Relaxed point defects in TiSn2O6 (P42/mnm)

Each is one defect in a periodic cell, named by the atoms that it adds and removes. Nearby atoms may have rearranged, and its site needn't be the most stable one. Unless it was free, the lattice is the bulk crystal's, which may come from another functional.

One O vacancy (O59Sn20Ti10, charge +2), loosely relaxed in r2SCAN:
89
Lattice="-4.7039 0 -9.3832 -4.7039 -9.4079 0 -9.4079 4.7039 0" pbc="T T T"
O -15.483 -6.113 -9.382
O -10.84 -6.081 -9.371
Ti -14.088 -4.716 -9.377
Ti -4.924 -0.213 -9.381
O -8.001 1.377 -9.377
O -10.242 -8.476 -7.935
O -8.512 -5.688 -7.888
O -13.233 -5.586 -7.873
O -15.08 -3.796 -7.884
O -10.289 -3.821 -7.875
O -13.242 -0.909 -7.892
O -8.511 -0.925 -7.891
O -15.051 0.855 -7.884
O -10.31 0.891 -7.896
O -13.173 3.868 -7.944
Sn -11.772 -7.061 -7.822
Sn -7.133 -2.433 -7.786
Sn -11.753 -2.348 -7.848
Sn -11.73 2.373 -7.827
Sn -16.322 -2.212 -7.679
Sn -9.402 -0.001 -6.268
Sn -4.68 0.012 -6.27
O -7.92 -7.935 -6.2
O -10.869 -6.166 -6.208
Sn -14.126 -4.691 -6.237
Sn -9.414 -4.744 -6.242
O -7.976 -3.296 -6.159
O -12.675 -3.244 -6.236
O -6.138 -1.47 -6.239
O -10.86 -1.449 -6.228
Sn -14.064 0.058 -6.238
O -12.643 1.496 -6.221
O -7.949 1.452 -6.209
O -10.858 3.274 -6.202
O -6.097 -6.094 -6.074
Ti -11.773 -2.369 -4.761
Ti -11.753 -7.046 -4.699
O -8.469 -5.689 -4.673
O -13.148 -5.641 -4.679
O -10.389 -3.765 -4.707
O -15.061 -3.747 -4.66
O -5.641 -3.723 -4.678
Ti -7.03 -2.335 -4.693
O -13.136 -0.953 -4.697
O -8.407 -0.924 -4.717
O -3.731 -0.938 -4.702
O -10.332 0.993 -4.713
O -5.649 0.954 -4.707
Ti -11.713 2.383 -4.684
Ti -7.088 -7.077 -4.628
O -10.783 -1.403 -3.307
O -6.167 -6.168 -3.154
O -10.853 -6.148 -3.192
O -12.631 -3.216 -3.181
O -7.969 -3.249 -3.189
O -6.165 -1.451 -3.179
Sn -9.357 0.042 -3.16
O -12.669 1.414 -3.233
O -7.943 1.489 -3.162
O -7.947 -7.976 -3.145
Sn -14.08 -4.682 -3.104
Sn -9.424 -4.683 -3.135
Sn -4.712 -4.741 -3.142
Sn -4.708 -0.011 -3.138
O -10.845 3.249 -3.147
Sn -11.619 -2.21 -1.704
Sn -7.065 -2.368 -1.573
Sn -2.429 -2.434 -1.6
Sn -7.021 2.381 -1.561
Sn -7.065 -7.054 -1.535
O -3.806 -5.682 -1.494
O -8.532 -5.588 -1.502
O -10.382 -3.8 -1.488
O -5.587 -3.826 -1.508
O -8.544 -0.918 -1.503
O -3.807 -0.925 -1.514
O -10.344 0.856 -1.513
O -5.602 0.895 -1.506
O -5.541 -8.476 -1.439
O -13.164 -5.529 -1.437
Ti -4.749 -4.709 0.001
O -3.328 -3.355 -0.002
O -8.015 -3.315 -0.007
O -10.876 -1.466 0
O -1.468 -1.496 -0.003
O -6.109 -1.409 -0.022
Ti -9.355 0.046 -0.008
Ti -4.715 -0.015 -0.011
O -8.033 1.421 -0.007

One O vacancy (O59Sn20Ti10, charge +1, atomic moments summing to 0.7 μB), loosely relaxed in r2SCAN:
89
Lattice="-4.7039 0 -9.3832 -4.7039 -9.4079 0 -9.4079 4.7039 0" pbc="T T T"
Ti -14.091 -4.696 -9.378
O -12.715 -3.301 -9.382
O -10.244 -8.476 -7.929
O -13.206 -5.603 -7.868
O -8.533 -5.633 -7.891
O -15.03 -3.821 -7.89
O -10.306 -3.801 -7.866
O -13.205 -0.883 -7.885
O -8.509 -0.919 -7.884
O -15.021 0.905 -7.879
O -10.299 0.896 -7.884
O -13.177 3.857 -7.931
Sn -11.764 -7.062 -7.828
Sn -7.124 -2.42 -7.79
Sn -16.422 -2.313 -7.813
Sn -11.753 -2.343 -7.825
Sn -11.732 2.368 -7.83
Sn -14.095 0.023 -6.253
Sn -9.402 -0.005 -6.257
Sn -4.694 0.002 -6.266
O -7.944 -7.955 -6.196
O -10.866 -6.168 -6.201
Sn -14.101 -4.701 -6.243
Sn -9.431 -4.72 -6.24
O -7.981 -3.279 -6.165
O -12.664 -3.241 -6.206
O -6.157 -1.456 -6.229
O -15.546 -1.441 -6.193
O -10.858 -1.447 -6.197
O -7.941 1.438 -6.207
O -12.653 1.479 -6.217
O -10.852 3.265 -6.203
Ti -7.061 -7.064 -4.693
O -13.151 -5.66 -4.679
O -8.455 -5.673 -4.691
O -15.058 -3.752 -4.683
O -10.378 -3.757 -4.682
O -5.663 -3.742 -4.697
Ti -11.765 -2.353 -4.698
Ti -7.042 -2.336 -4.683
O -13.157 -0.953 -4.697
O -3.742 -0.955 -4.706
O -8.435 -0.94 -4.694
O -5.657 0.946 -4.702
O -10.348 0.974 -4.701
Ti -7.052 2.347 -4.693
Ti -11.733 2.37 -4.702
O -7.937 -7.975 -3.177
O -10.846 -6.158 -3.192
O -6.16 -6.17 -3.18
O -3.263 -3.283 -3.228
O -12.653 -3.234 -3.182
O -7.963 -3.244 -3.184
O -6.153 -1.452 -3.187
O -10.841 -1.433 -3.195
O -7.951 1.474 -3.168
O -10.859 3.254 -3.161
Sn -14.097 -4.692 -3.12
Sn -9.401 -4.703 -3.132
Sn -4.725 -4.721 -3.142
Sn -9.391 0.021 -3.139
Sn -4.694 -0.005 -3.141
Sn -7.061 -7.059 -1.556
Sn -7.057 -2.352 -1.562
Sn -2.417 -2.418 -1.598
Sn -11.711 -2.304 -1.575
Sn -7.025 2.372 -1.56
O -5.547 -8.48 -1.455
O -8.505 -5.603 -1.511
O -3.825 -5.629 -1.491
O -13.168 -5.538 -1.457
O -10.331 -3.821 -1.487
O -5.601 -3.801 -1.516
O -8.504 -0.887 -1.506
O -3.804 -0.92 -1.514
O -10.313 0.908 -1.51
O -5.593 0.895 -1.509
O -10.773 -6.112 -0.001
O -6.125 -6.088 0
Ti -4.733 -4.721 0.001
O -3.32 -3.334 -0.003
O -1.456 -1.459 -0.003
O -10.786 -1.374 0
O -6.101 -1.397 -0.006
Ti -0.182 -0.185 -0.003
Ti -9.366 0.037 -0.004
Ti -4.714 -0.008 -0.007
O -8.012 1.431 -0.005
O -3.289 1.372 -0.001

One Ti vacancy (O60Sn20Ti9, charge -4), loosely relaxed in r2SCAN:
89
Lattice="-4.7039 0 -9.3832 -4.7039 -9.4079 0 -9.4079 4.7039 0" pbc="T T T"
O -15.449 -6.124 -9.377
O -10.838 -6.063 -9.381
Ti -14.132 -4.73 -9.364
O -17.325 -3.254 -9.372
O -12.713 -3.307 -9.377
O -15.45 -1.354 -9.382
O -13.185 -5.611 -7.855
O -8.516 -5.591 -7.866
O -10.327 -3.798 -7.865
Sn -7.045 -2.313 -7.859
O -13.191 -0.905 -7.869
O -8.56 -0.885 -7.865
O -14.999 0.896 -7.861
O -10.342 0.911 -7.877
O -10.399 -8.449 -7.752
Sn -11.746 -7.072 -7.815
O -14.953 -3.82 -7.837
Sn -16.465 -2.38 -7.843
Sn -11.755 -2.348 -7.825
Sn -11.782 2.362 -7.813
O -13.136 3.73 -7.736
Sn -4.701 0.015 -6.373
Sn -9.415 -4.687 -6.255
Sn -14.101 -0.017 -6.254
O -7.931 -7.934 -6.179
O -10.9 -6.09 -6.161
Sn -14.077 -4.729 -6.204
O -12.644 -3.252 -6.181
O -7.961 -3.241 -6.238
O -15.546 -1.457 -6.232
O -6.178 -1.465 -6.176
O -10.868 -1.446 -6.194
Sn -9.447 0.028 -6.246
O -12.623 1.385 -6.15
O -8.037 1.501 -6.163
O -10.795 3.204 -6.146
Ti -7.039 -7.091 -4.697
O -8.43 -5.624 -4.728
O -15.056 -3.748 -4.679
O -10.339 -3.726 -4.675
O -5.654 -3.742 -4.708
Ti -11.765 -2.368 -4.654
Ti -7.05 -2.336 -4.729
O -13.162 -0.962 -4.676
O -8.476 -0.978 -4.708
O -3.76 -0.955 -4.705
O -10.386 0.92 -4.656
O -5.674 0.938 -4.742
Ti -11.776 2.387 -4.687
Ti -7.055 2.352 -4.692
O -13.141 -5.642 -4.642
O -8.021 -7.908 -3.237
O -10.778 -6.205 -3.221
O -6.192 -6.09 -3.233
O -7.947 -3.258 -3.189
O -12.637 -3.239 -3.207
O -3.269 -3.247 -3.151
O -6.171 -1.452 -3.202
Sn -4.739 0.025 -3.179
O -7.915 1.386 -3.222
O -10.885 3.23 -3.204
Sn -9.368 -4.732 -3.137
Sn -4.715 -4.687 -3.129
O -10.854 -1.463 -3.146
Sn -9.4 -0.017 -3.128
Sn -14.114 -4.72 -3.011
O -5.68 -8.434 -1.648
Sn -7.034 -7.066 -1.57
Sn -7.06 -2.357 -1.558
Sn -7.07 2.368 -1.569
O -8.416 3.744 -1.631
O -8.474 -5.615 -1.506
O -3.817 -5.6 -1.522
O -10.255 -3.819 -1.518
O -5.624 -3.8 -1.515
Sn -11.77 -2.391 -1.525
Sn -2.35 -2.324 -1.539
O -8.488 -0.906 -1.518
O -3.862 -0.884 -1.546
O -10.299 0.887 -1.517
O -5.63 0.906 -1.528
Ti -4.694 -4.747 0.001
O -3.365 -3.351 -0.002
O -6.102 -1.397 -0.007
O -1.49 -1.449 -0.012
Ti -9.417 0.043 -0.001
Ti -4.684 0.026 -0.02
O -7.977 1.359 -0.002
O -3.366 1.42 -0.006

One Ti vacancy (O60Sn20Ti9, charge -3, atomic moments summing to 0.8 μB), loosely relaxed in r2SCAN:
89
Lattice="-4.7039 0 -9.3832 -4.7039 -9.4079 0 -9.4079 4.7039 0" pbc="T T T"
O -15.455 -6.124 -9.378
O -10.835 -6.066 -9.381
Ti -14.124 -4.731 -9.365
O -17.355 -3.274 -9.375
O -12.713 -3.309 -9.377
O -15.466 -1.366 -9.381
O -13.191 -5.607 -7.853
O -8.514 -5.6 -7.876
O -10.319 -3.799 -7.865
O -13.198 -0.905 -7.87
O -8.545 -0.887 -7.875
O -15.002 0.902 -7.872
O -10.336 0.907 -7.875
O -10.386 -8.456 -7.781
Sn -11.753 -7.067 -7.816
O -14.971 -3.819 -7.849
Sn -16.458 -2.371 -7.835
Sn -11.755 -2.348 -7.826
Sn -7.055 -2.327 -7.847
Sn -11.776 2.359 -7.815
O -13.143 3.742 -7.763
Sn -4.701 0.013 -6.362
Sn -9.413 -4.694 -6.253
Sn -14.102 -0.013 -6.254
O -7.935 -7.936 -6.186
O -10.892 -6.103 -6.169
Sn -14.083 -4.724 -6.209
O -12.648 -3.25 -6.185
O -7.961 -3.247 -6.229
O -15.548 -1.453 -6.226
O -6.176 -1.463 -6.184
O -10.866 -1.447 -6.197
Sn -9.44 0.022 -6.247
O -12.631 1.397 -6.161
O -8.023 1.49 -6.17
O -10.806 3.214 -6.155
Ti -7.041 -7.088 -4.692
O -8.433 -5.631 -4.721
O -15.057 -3.749 -4.677
O -10.344 -3.73 -4.678
O -5.654 -3.742 -4.705
Ti -11.765 -2.367 -4.663
Ti -7.05 -2.337 -4.72
O -13.161 -0.962 -4.678
O -8.471 -0.974 -4.706
O -3.758 -0.955 -4.706
O -10.382 0.927 -4.663
O -5.671 0.94 -4.738
Ti -11.774 2.384 -4.691
Ti -7.056 2.352 -4.692
O -13.144 -5.644 -4.645
O -8.009 -7.918 -3.229
O -10.793 -6.195 -3.214
O -6.184 -6.101 -3.223
O -7.95 -3.256 -3.186
O -3.267 -3.251 -3.158
O -12.639 -3.241 -3.199
O -10.854 -1.457 -3.154
O -6.167 -1.454 -3.198
Sn -4.732 0.02 -3.175
O -7.923 1.399 -3.214
O -10.88 3.232 -3.197
Sn -9.375 -4.726 -3.136
Sn -4.713 -4.691 -3.13
Sn -9.402 -0.01 -3.13
Sn -14.114 -4.717 -3.021
O -5.672 -8.447 -1.621
Sn -7.039 -7.064 -1.568
Sn -7.06 -2.356 -1.557
Sn -7.063 2.363 -1.567
O -8.43 3.751 -1.604
O -8.479 -5.611 -1.509
O -3.813 -5.606 -1.511
O -10.27 -3.817 -1.508
O -5.617 -3.799 -1.513
Sn -11.761 -2.378 -1.535
Sn -2.357 -2.334 -1.549
O -8.496 -0.905 -1.518
O -3.845 -0.885 -1.535
O -10.301 0.895 -1.508
O -5.624 0.903 -1.53
Ti -4.702 -4.736 0.001
O -3.349 -3.338 -0.002
O -6.102 -1.395 -0.006
O -1.462 -1.432 -0.009
Ti -9.41 0.032 -0.001
Ti -4.692 0.027 -0.018
O -7.981 1.362 -0.003
O -3.36 1.42 -0.005

One Sn vacancy (O60Sn19Ti10, charge -4), relaxed in r2SCAN:
89
Lattice="-4.7039 0 -9.3832 -4.7039 -9.4079 0 -9.4079 4.7039 0" pbc="T T T"
Ti -14.105 -4.742 -9.378
O -17.387 -3.29 -9.375
O -8.025 -3.306 -9.377
O -15.498 -1.403 -9.369
Ti -4.704 -0.009 -9.179
O -10.365 -8.457 -8.016
O -13.165 3.741 -8.007
O -13.194 -5.601 -7.871
O -8.519 -5.61 -7.893
O -14.991 -3.823 -7.865
O -10.315 -3.797 -7.88
O -13.205 -0.903 -7.882
O -8.533 -0.884 -7.895
O -15.003 0.91 -7.898
O -10.33 0.896 -7.894
Sn -11.747 -7.071 -7.83
Sn -16.465 -2.374 -7.805
Sn -11.756 -2.344 -7.836
Sn -7.059 -2.325 -7.819
Sn -11.777 2.356 -7.82
Sn -9.406 -4.711 -6.251
Sn -14.116 0.008 -6.253
Sn -9.415 0.018 -6.258
O -7.901 -7.909 -6.172
O -10.882 -6.111 -6.22
Sn -14.108 -4.722 -6.221
O -7.982 -3.283 -6.239
O -12.662 -3.244 -6.206
O -10.855 -1.459 -6.211
O -6.212 -1.501 -6.181
O -15.536 -1.421 -6.231
O -12.646 1.41 -6.214
O -7.995 1.487 -6.217
O -10.832 3.224 -6.209
Ti -7.144 -7.16 -4.76
Ti -6.967 -2.255 -4.774
O -8.477 -5.663 -4.69
O -13.154 -5.622 -4.67
O -15.067 -3.766 -4.666
O -10.367 -3.736 -4.691
O -5.628 -3.739 -4.686
Ti -11.765 -2.361 -4.683
O -13.147 -0.966 -4.696
O -8.456 -0.944 -4.696
O -10.374 0.916 -4.7
Ti -6.987 2.296 -4.703
Ti -11.833 2.42 -4.696
O -5.753 1.046 -4.566
O -3.673 -1.052 -4.543
O -7.976 -7.95 -3.179
O -10.874 -6.087 -3.159
O -6.149 -6.134 -3.179
O -7.964 -3.266 -3.172
O -12.651 -3.237 -3.182
O -10.856 -1.46 -3.167
O -6.163 -1.446 -3.18
Sn -4.719 0.008 -3.222
O -8.014 1.489 -3.163
O -10.809 3.186 -3.158
Sn -14.103 -4.732 -3.088
Sn -9.387 -4.695 -3.128
Sn -4.714 -4.719 -3.13
Sn -9.424 0.02 -3.147
O -12.627 1.368 -3.143
Sn -7.01 -7.066 -1.584
Sn -7.08 -2.364 -1.585
Sn -2.366 -2.349 -1.562
Sn -7.076 2.381 -1.574
O -5.603 -8.509 -1.525
O -8.489 -5.607 -1.5
O -3.804 -5.615 -1.489
O -10.293 -3.801 -1.485
O -5.591 -3.782 -1.501
Sn -11.755 -2.362 -1.541
O -8.526 -0.907 -1.525
O -3.828 -0.892 -1.527
O -10.324 0.879 -1.484
O -5.624 0.899 -1.538
O -8.488 3.819 -1.493
Ti -4.713 0.035 -0.053
O -10.749 -6.137 -0.01
O -6.131 -6.046 -0.016
Ti -4.708 -4.708 0.001
O -8.008 -3.31 0.001
O -6.12 -1.394 -0.025
O -1.434 -1.419 -0.011
Ti -9.404 0.014 -0.005
O -7.981 1.347 -0.024
O -3.358 1.434 -0.035

One interstitial O atom (O61Sn20Ti10, charge -2), relaxed in r2SCAN:
91
Lattice="-4.7039 0 -9.3832 -4.7039 -9.4079 0 -9.4079 4.7039 0" pbc="T T T"
O -15.496 -6.108 -9.377
Ti -14.095 -4.72 -9.362
Ti -9.331 -4.669 -9.375
O -12.704 -3.313 -9.377
Ti -14.151 -0.004 -9.374
O -10.76 -6.144 -9.349
O -15.499 -1.415 -9.344
Ti -9.442 -9.222 -9.222
O -13.18 -5.625 -7.868
O -8.391 -5.442 -7.903
O -15.019 -3.824 -7.864
O -10.309 -3.79 -7.884
Sn -6.993 -2.209 -7.85
O -13.205 -0.899 -7.878
O -8.604 -0.931 -7.891
O -6.261 0.317 -7.889
O -15.015 0.919 -7.886
O -10.334 0.904 -7.874
O -13.231 3.754 -7.86
O -9.158 -7.844 -7.753
Sn -11.701 -7.147 -7.813
Sn -16.602 -2.464 -7.837
Sn -11.746 -2.338 -7.839
Sn -11.786 2.342 -7.828
Sn -9.379 -4.675 -6.273
O -15.584 -1.486 -6.262
Sn -14.145 -0.02 -6.266
Sn -9.43 0.014 -6.254
Sn -4.716 0.07 -6.298
O -10.849 -6.148 -6.206
Sn -14.107 -4.716 -6.235
O -12.642 -3.264 -6.22
O -7.937 -3.2 -6.234
O -10.867 -1.447 -6.202
O -12.666 1.423 -6.193
O -8.012 1.502 -6.155
O -10.861 3.247 -6.194
O -6.062 -1.526 -6.13
O -7.695 -8.189 -5.92
Ti -6.977 -7.079 -4.692
Ti -11.762 -7.028 -4.698
O -8.423 -5.666 -4.729
O -13.132 -5.646 -4.67
O -10.341 -3.755 -4.706
O -5.67 -3.804 -4.681
Ti -11.78 -2.38 -4.709
Ti -7.037 -2.361 -4.717
O -13.173 -0.979 -4.7
O -3.783 -0.998 -4.696
O -8.429 -0.944 -4.719
O -10.371 0.955 -4.688
O -5.65 0.973 -4.712
Ti -11.795 2.37 -4.702
O -14.912 -3.702 -4.622
O -7.934 -7.96 -3.156
O -10.843 -6.153 -3.184
Sn -9.367 -4.73 -3.154
O -12.596 -3.251 -3.194
O -7.931 -3.269 -3.202
O -3.251 -3.26 -3.183
O -10.824 -1.439 -3.237
O -6.148 -1.447 -3.19
Sn -9.378 0.006 -3.153
Sn -4.695 0.013 -3.151
O -7.942 1.457 -3.195
O -10.863 3.273 -3.215
O -6.116 -6.162 -3.122
Sn -14.068 -4.707 -3.062
Sn -4.69 -4.716 -3.115
Sn -7.06 -2.36 -1.575
Sn -11.647 -2.325 -1.6
Sn -2.325 -2.343 -1.583
Sn -7.078 2.376 -1.553
O -5.597 -8.498 -1.454
Sn -7.046 -7.051 -1.538
O -8.487 -5.605 -1.505
O -3.746 -5.592 -1.495
O -10.195 -3.784 -1.539
O -5.598 -3.802 -1.502
O -8.522 -0.923 -1.524
O -3.802 -0.887 -1.51
O -10.323 0.85 -1.531
O -5.633 0.902 -1.534
O -8.519 3.78 -1.493
O -12.517 -3.443 -0.214
O -1.297 -1.488 -0.086
O -3.302 -3.246 -0.01
O -6.123 -1.382 -0.028
Ti -4.72 0.022 -0.026
O -8.005 1.368 -0.009
O -3.396 1.447 -0.022

One interstitial O atom (O61Sn20Ti10, charge -1, atomic moments summing to 0.9 μB), loosely relaxed in r2SCAN:
91
Lattice="-4.7039 0 -9.3832 -4.7039 -9.4079 0 -9.4079 4.7039 0" pbc="T T T"
O -15.489 -6.099 -9.372
Ti -14.084 -4.713 -9.36
O -12.684 -3.314 -9.379
O -15.476 -1.404 -9.366
Ti -9.491 -9.302 -9.267
O -9.57 -7.822 -7.914
O -13.175 -5.618 -7.872
O -8.442 -5.556 -7.889
O -14.972 -3.807 -7.861
O -10.287 -3.797 -7.877
O -13.186 -0.895 -7.879
O -8.548 -0.929 -7.888
O -15.003 0.893 -7.879
O -10.314 0.902 -7.878
O -13.207 3.816 -7.859
Sn -11.686 -7.099 -7.826
Sn -16.49 -2.403 -7.834
Sn -11.738 -2.342 -7.83
Sn -7.01 -2.3 -7.838
O -6.261 0.22 -7.846
Sn -11.765 2.36 -7.825
Sn -9.377 -4.695 -6.261
Sn -14.105 -0.008 -6.258
Sn -9.4 0.011 -6.258
Sn -4.708 0.016 -6.266
O -10.866 -6.123 -6.183
Sn -14.08 -4.716 -6.239
O -12.631 -3.259 -6.204
O -7.938 -3.237 -6.22
O -15.547 -1.471 -6.22
O -10.845 -1.449 -6.198
O -12.655 1.453 -6.196
O -7.984 1.507 -6.181
O -10.844 3.254 -6.199
O -7.825 -8.045 -6.117
O -6.047 -1.58 -6.126
Ti -7 -7.065 -4.697
Ti -11.767 -7.033 -4.693
O -8.423 -5.663 -4.706
O -13.141 -5.646 -4.662
O -10.338 -3.75 -4.697
O -5.66 -3.811 -4.673
O -15 -3.74 -4.656
Ti -11.747 -2.367 -4.697
Ti -7.027 -2.38 -4.701
O -13.14 -0.969 -4.7
O -3.736 -0.955 -4.691
O -8.413 -0.946 -4.716
O -10.351 0.956 -4.693
O -5.655 0.958 -4.719
Ti -11.751 2.374 -4.695
O -7.945 -7.957 -3.187
O -10.844 -6.153 -3.183
O -6.12 -6.173 -3.163
O -7.931 -3.266 -3.183
O -3.243 -3.26 -3.197
O -12.629 -3.244 -3.186
O -10.822 -1.455 -3.209
O -6.135 -1.456 -3.188
O -7.941 1.46 -3.183
O -10.852 3.261 -3.195
Sn -14.086 -4.699 -3.078
Sn -9.382 -4.713 -3.141
Sn -4.671 -4.73 -3.124
Sn -9.372 -0.005 -3.15
Sn -4.697 0.006 -3.142
Sn -7.065 -7.041 -1.561
Sn -7.043 -2.357 -1.565
Sn -2.342 -2.37 -1.578
Sn -11.689 -2.348 -1.573
O -5.611 -8.488 -1.459
O -8.504 -5.607 -1.515
O -3.761 -5.611 -1.496
O -10.233 -3.791 -1.52
O -5.571 -3.796 -1.514
O -8.489 -0.905 -1.516
O -3.787 -0.889 -1.509
O -10.31 0.854 -1.531
O -5.611 0.911 -1.518
Sn -7.072 2.389 -1.55
O -8.51 3.823 -1.481
O -12.549 -3.396 -0.079
O -1.309 -1.515 -0.072
O -6.125 -6.049 -0.018
Ti -4.682 -4.683 -0.002
O -3.299 -3.292 -0.003
O -6.093 -1.391 -0.015
Ti -9.416 0.002 -0.002
Ti -4.71 0.023 -0.018
O -8.003 1.399 0
O -3.339 1.435 -0.009

One interstitial Ti atom (O60Sn20Ti11, charge +4), loosely relaxed in r2SCAN:
91
Lattice="-4.7039 0 -9.3832 -4.7039 -9.4079 0 -9.4079 4.7039 0" pbc="T T T"
O -15.408 -6.252 -9.379
O -10.852 -6.09 -9.374
Ti -16.462 -4.704 -9.372
Ti -13.718 -4.695 -9.376
Ti -9.48 -4.627 -9.371
O -8.049 -3.299 -9.369
O -17.517 -3.156 -9.38
O -12.708 -3.213 -9.377
O -6.105 -1.492 -9.379
O -15.491 -1.419 -9.374
Ti -14.111 0.001 -9.376
O -12.732 1.419 -9.38
O -7.963 1.384 -9.381
O -15.211 -3.935 -8.026
O -13.008 3.934 -8.03
O -8.548 -5.522 -7.865
O -10.368 -3.791 -7.858
O -13.179 -0.851 -7.873
O -8.451 -0.918 -7.871
O -10.268 0.812 -7.874
O -15.038 0.853 -7.873
Sn -11.764 -7.063 -7.802
O -13.176 -5.545 -7.831
Sn -7.086 -2.431 -7.775
Sn -11.716 -2.264 -7.788
Sn -16.485 -2.161 -7.761
O -5.629 0.844 -7.838
Sn -11.741 2.152 -7.763
O -7.951 -7.925 -6.23
O -10.842 -6.182 -6.208
Sn -14.172 -4.692 -6.228
Sn -9.453 -4.682 -6.222
O -12.747 -3.2 -6.24
O -8.004 -3.242 -6.155
O -15.511 -1.474 -6.157
O -6.081 -1.496 -6.226
Sn -14.111 0.005 -6.223
Sn -9.356 -0.026 -6.235
Sn -4.647 -0.024 -6.235
O -12.708 1.471 -6.156
O -7.957 1.467 -6.199
O -10.847 3.21 -6.244
O -10.832 -1.458 -6.145
Ti -11.715 -7.063 -4.713
Ti -7.101 -7.054 -4.657
O -8.468 -5.65 -4.675
O -13.119 -5.629 -4.708
O -15.099 -3.781 -4.665
O -10.455 -3.789 -4.673
O -5.712 -3.774 -4.688
Ti -11.833 -2.357 -4.72
Ti -7.057 -2.354 -4.685
O -13.158 -0.95 -4.663
O -8.396 -0.932 -4.684
O -3.657 -0.919 -4.7
O -10.359 0.947 -4.71
O -5.643 0.941 -4.695
Ti -11.68 2.357 -4.654
O -7.972 -7.936 -3.162
O -6.153 -6.173 -3.173
O -3.276 -3.247 -3.228
O -10.806 -1.474 -3.216
O -6.105 -1.468 -3.218
O -8.009 1.473 -3.213
O -10.863 -6.19 -3.141
Sn -14.045 -4.72 -3.144
Sn -9.466 -4.682 -3.138
Sn -4.752 -4.681 -3.137
O -12.667 -3.213 -3.131
O -8.029 -3.21 -3.146
Sn -9.406 -0.008 -3.148
Sn -4.657 -0.027 -3.148
O -10.769 3.198 -3.133
Sn -7.052 -7.051 -1.57
Sn -2.391 -2.445 -1.585
Sn -7.024 -2.272 -1.597
Sn -11.775 -2.154 -1.611
Sn -7.034 2.158 -1.61
O -5.639 -8.566 -1.546
O -8.48 -5.55 -1.537
O -3.842 -5.517 -1.498
O -5.659 -3.788 -1.5
O -8.478 -0.853 -1.498
O -3.74 -0.918 -1.513
O -10.337 0.847 -1.498
O -5.563 0.814 -1.506
O -13.011 -5.472 -1.342
O -10.503 -3.932 -1.342
O -6.059 -1.408 -0.002
Ti -4.629 -0.08 -0.001
Ti -0.394 -0.005 -0.004

One interstitial Ti atom (O60Sn20Ti11, charge +3, atomic moments summing to 0.9 μB), loosely relaxed in r2SCAN:
91
Lattice="-4.7039 0 -9.3832 -4.7039 -9.4079 0 -9.4079 4.7039 0" pbc="T T T"
O -15.411 -6.293 -9.378
O -10.831 -6.101 -9.373
Ti -16.463 -4.704 -9.375
Ti -13.815 -4.714 -9.373
Ti -9.472 -4.632 -9.369
O -8.043 -3.293 -9.369
O -12.735 -3.226 -9.377
O -17.513 -3.115 -9.379
O -6.078 -1.482 -9.378
O -15.484 -1.406 -9.374
Ti -14.112 0.001 -9.377
O -12.738 1.405 -9.381
O -7.984 1.396 -9.381
O -15.208 -3.902 -7.975
O -13.011 3.897 -7.979
O -8.536 -5.514 -7.859
O -10.367 -3.795 -7.86
O -13.183 -0.853 -7.869
O -8.452 -0.913 -7.876
O -10.279 0.806 -7.871
O -15.036 0.857 -7.868
Sn -11.763 -7.064 -7.805
O -13.178 -5.552 -7.83
Sn -7.068 -2.41 -7.786
Sn -11.737 -2.286 -7.8
Sn -16.478 -2.168 -7.762
O -5.628 0.849 -7.837
Sn -11.746 2.161 -7.766
O -7.96 -7.913 -6.218
O -10.839 -6.178 -6.207
Sn -14.175 -4.693 -6.234
Sn -9.445 -4.676 -6.222
O -12.747 -3.203 -6.231
O -7.995 -3.234 -6.166
O -15.517 -1.463 -6.152
O -10.837 -1.465 -6.162
O -6.083 -1.492 -6.217
Sn -14.112 0.005 -6.223
Sn -9.363 -0.03 -6.239
Sn -4.643 -0.022 -6.242
O -12.702 1.463 -6.152
O -7.96 1.462 -6.199
O -10.84 3.2 -6.231
Ti -11.716 -7.06 -4.718
Ti -7.1 -7.057 -4.653
O -13.119 -5.629 -4.709
O -8.465 -5.643 -4.673
O -15.1 -3.782 -4.663
O -10.447 -3.783 -4.675
O -5.705 -3.769 -4.684
Ti -11.829 -2.355 -4.72
Ti -7.056 -2.353 -4.686
O -13.156 -0.943 -4.664
O -8.404 -0.938 -4.688
O -3.663 -0.924 -4.697
O -10.361 0.94 -4.709
O -5.645 0.935 -4.699
Ti -11.684 2.356 -4.654
O -7.976 -7.938 -3.163
O -10.853 -6.202 -3.154
O -6.15 -6.169 -3.172
O -8.027 -3.215 -3.155
O -3.27 -3.24 -3.213
O -10.814 -1.464 -3.221
O -6.115 -1.474 -3.206
Sn -4.667 -0.03 -3.15
O -8.002 1.461 -3.219
Sn -14.043 -4.719 -3.138
Sn -9.468 -4.685 -3.13
Sn -4.745 -4.677 -3.133
O -12.675 -3.201 -3.145
Sn -9.405 -0.007 -3.15
O -10.77 3.201 -3.14
Sn -7.049 -7.053 -1.566
Sn -2.372 -2.421 -1.572
Sn -7.044 -2.296 -1.586
Sn -11.771 -2.162 -1.608
Sn -7.04 2.166 -1.609
O -5.634 -8.562 -1.542
O -8.481 -5.556 -1.535
O -3.83 -5.511 -1.501
O -5.658 -3.793 -1.496
O -8.482 -0.858 -1.503
O -3.744 -0.911 -1.513
O -5.575 0.807 -1.513
O -10.334 0.851 -1.503
O -13.01 -5.507 -1.396
O -10.502 -3.898 -1.392
O -6.067 -1.413 -0.004
Ti -4.638 -0.075 -0.004
Ti -0.292 0.007 0.001
